Relaxed structures: Im-3m Mo(100) on P43212 ZnP2(001)

5 cells of Mo(100) on 2 of ZnP2(001), with [012] along [110]; the film is strained by +1.2% and +1.2% in the plane and −0.7% along its normal. The learned potential PET-MAD placed the film on the substrate, for up to three pairs of terminations. DFT then relaxed up to 6 Å on each side of the interface, with the rest of the substrate held and the rest of the film rigid, and the same atoms of each slab alone.

The interface (Mo40P32Zn16), relaxed in r2SCAN+rVV10:
88
Lattice="5.0366 5.0366 0 -5.0366 5.0366 0 0 0 43.2" pbc="T T F"
P -1.406 6.048 7.413
P 3.63 6.048 7.413
Zn -3.005 4.403 7.82
Zn 2.032 4.403 7.82
P 0.034 0.035 8.808
P 0.034 5.072 8.808
P -2.405 7.429 8.762
P 2.632 7.429 8.762
P 0.971 1.59 10.006
P 0.971 6.626 10.006
Zn -0.698 3.268 10.152
Zn -0.698 8.305 10.152
Zn -3.293 5.718 12.005
Zn 1.743 5.718 12.005
P -1.606 4.037 12.159
P 3.431 4.037 12.159
P -0.042 4.94 13.353
P -2.477 7.459 13.388
P 2.56 7.459 13.388
P -0.042 9.977 13.353
P -0.913 1.519 14.582
P -0.913 6.556 14.582
Zn 0.775 3.2 14.736
Zn 0.775 8.236 14.736
Zn -1.837 5.811 16.597
Zn 3.2 5.811 16.597
P -3.518 4.124 16.751
P 1.519 4.124 16.751
P 2.422 2.56 17.945
P 2.422 7.597 17.945
P -0.096 4.995 17.98
P 4.94 4.995 17.98
P -1.043 3.448 19.205
P -0.961 8.453 19.175
Zn 0.697 6.735 19.314
Zn 0.703 1.79 19.369
Zn -2.026 4.289 21.195
Zn 3.47 4.43 21.183
P 1.527 5.774 21.278
P -3.365 6.272 21.474
P 1.585 7.671 22.349
P 0.102 4.473 22.425
P -0.143 0.74 22.547
P -2.088 7.665 22.6
Zn -1.518 3.12 23.611
Zn -0.64 6.262 23.647
P 0.397 9.281 24.027
P 2.411 5.292 24.199
Mo 0.44 4.258 24.995
Mo 1.408 7.318 25.007
Mo -1.626 8.281 25.01
Mo -0.593 1.188 25.091
Mo -2.73 5.287 25.149
Mo -1.626 3.283 26.532
Mo -0.57 6.263 26.532
Mo 1.393 2.251 26.575
Mo 2.418 5.272 26.671
Mo 0.409 9.328 26.651
Mo -0.6 1.263 28.191
Mo 0.385 4.261 28.18
Mo -2.616 5.259 28.198
Mo 1.409 7.28 28.174
Mo -1.621 8.274 28.173
Mo 1.42 2.248 29.693
Mo -1.611 3.263 29.684
Mo 2.415 5.268 29.697
Mo -0.596 6.274 29.68
Mo 0.397 9.305 29.692
Mo -0.602 1.241 31.297
Mo 0.406 4.263 31.297
Mo -2.616 5.27 31.297
Mo 1.413 7.285 31.297
Mo -1.609 8.292 31.297
Mo 1.415 2.25 32.815
Mo -1.607 3.258 32.815
Mo 2.422 5.272 32.815
Mo -0.6 6.28 32.815
Mo 0.407 9.302 32.815
Mo -0.599 1.242 34.464
Mo 0.408 4.264 34.464
Mo -2.614 5.271 34.464
Mo 1.415 7.286 34.464
Mo -1.607 8.293 34.464
Mo 1.423 2.253 35.79
Mo -1.599 3.26 35.79
Mo 2.431 5.275 35.79
Mo -0.591 6.282 35.79
Mo 0.416 9.304 35.79

The strained slab of Im-3m Mo(100) alone (Mo40), relaxed in r2SCAN+rVV10:
40
Lattice="5.0366 5.0366 0 -5.0366 5.0366 0 0 0 24" pbc="T T F"
Mo -0.604 1.233 6.714
Mo 0.403 4.255 6.714
Mo -2.619 5.263 6.714
Mo 1.41 7.277 6.714
Mo -1.612 8.285 6.714
Mo 1.406 2.24 8.031
Mo -1.616 3.247 8.031
Mo 2.413 5.262 8.031
Mo -0.609 6.269 8.031
Mo 0.399 9.291 8.031
Mo -0.609 1.232 9.7
Mo 0.398 4.254 9.7
Mo -2.624 5.261 9.7
Mo 1.406 7.276 9.7
Mo -1.616 8.283 9.7
Mo 1.405 2.24 11.177
Mo -1.616 3.247 11.177
Mo 2.413 5.262 11.177
Mo -0.609 6.269 11.177
Mo 0.398 9.291 11.177
Mo -0.61 1.233 12.794
Mo 0.398 4.255 12.794
Mo -2.624 5.262 12.794
Mo 1.405 7.277 12.794
Mo -1.617 8.284 12.794
Mo 1.407 2.242 14.313
Mo -1.615 3.249 14.313
Mo 2.414 5.264 14.313
Mo -0.608 6.271 14.313
Mo 0.399 9.293 14.313
Mo -0.607 1.234 15.962
Mo 0.4 4.255 15.962
Mo -2.622 5.263 15.962
Mo 1.407 7.277 15.962
Mo -1.615 8.285 15.962
Mo 1.415 2.245 17.287
Mo -1.607 3.252 17.287
Mo 2.423 5.267 17.287
Mo -0.599 6.274 17.287
Mo 0.408 9.296 17.287
